Relaxed structures from a DFT study of the aqueous cleavage of the Si-O bond of Si(OH)2(O⁻)-OSiH3 (a cluster model of SiO2 in an alkali) by OH⁻; 3 further explicit waters

They can include metastable forms and fragments. Learned potentials proposed many of the starting structures.

The reactants' complex (12 H, 8 O and 2 Si atoms, charge -2, singlet), relaxed in B3LYP-D4 in a continuum of water:
22
pbc="F F F"
O -0.718 -0.74 0.714
Si -0.604 -0.226 -0.799
O -1.478 -1.31 -1.751
O 0.864 -0.007 -1.405
O -1.436 1.238 -0.938
Si -2.508 2.062 -0.02
O 1.034 -2.712 1.145
O 0.465 0.793 2.45
O 2.518 -1.991 -1.18
O 2.263 1.469 0.339
H -1.366 -1.191 -2.705
H 1.857 -1.222 -1.304
H -3.713 1.246 0.288
H -1.906 2.498 1.269
H -2.936 3.269 -0.77
H 0.351 -1.989 1.014
H -0.136 1.537 2.607
H -0.028 0.199 1.784
H 1.768 0.934 -0.35
H 2.344 -2.596 -1.915
H 1.634 -2.582 0.38
H 1.732 1.321 1.15

The products' complex (12 H, 8 O and 2 Si atoms, charge -2, singlet), relaxed in B3LYP-D4 in a continuum of water:
22
pbc="F F F"
O 0.063 -0.588 -2.167
Si -0.754 0.703 -1.75
O -1.129 1.708 -3.026
O -2.251 0.35 -1.075
O 0.867 0.305 1.441
Si 1.492 0.971 2.765
O -0.041 1.659 -0.616
O -0.754 -2.782 -0.826
O -1.437 -1.017 1.363
O 2.241 -0.904 -0.561
H -0.445 1.801 -3.704
H -2.785 -0.298 -1.557
H 2.908 0.551 3.016
H 1.514 2.469 2.713
H 0.735 0.617 4.008
H 0.326 1.18 0.193
H -0.993 -2.355 0.022
H -0.448 -2.006 -1.375
H -1.889 -0.52 0.653
H -0.56 -0.539 1.458
H 1.502 -0.816 -1.22
H 1.84 -0.49 0.247

An intermediate (12 H, 8 O and 2 Si atoms, charge -2, singlet), relaxed in B3LYP-D4 in a continuum of water:
22
pbc="F F F"
O 0.658 -0.191 0.233
Si -0.521 -0.502 -0.843
O -0.322 -1.639 -2.104
O 0.003 0.798 -1.967
O -1.213 -1.887 0.196
Si -0.521 -2.293 1.608
O -2.055 0.25 -0.733
O 0.219 3.136 -0.624
O 0.363 1.765 1.854
O 2.982 0.605 -0.533
H -0.593 -2.514 -1.792
H -0.572 0.87 -2.741
H 0.876 -2.805 1.512
H -1.315 -3.434 2.17
H -0.556 -1.241 2.663
H -2.636 -0.286 -0.175
H 0.131 2.3 -1.158
H 0.249 2.801 0.298
H -0.493 1.666 2.294
H 0.442 0.947 1.232
H 2.834 1.356 -1.124
H 2.04 0.298 -0.267
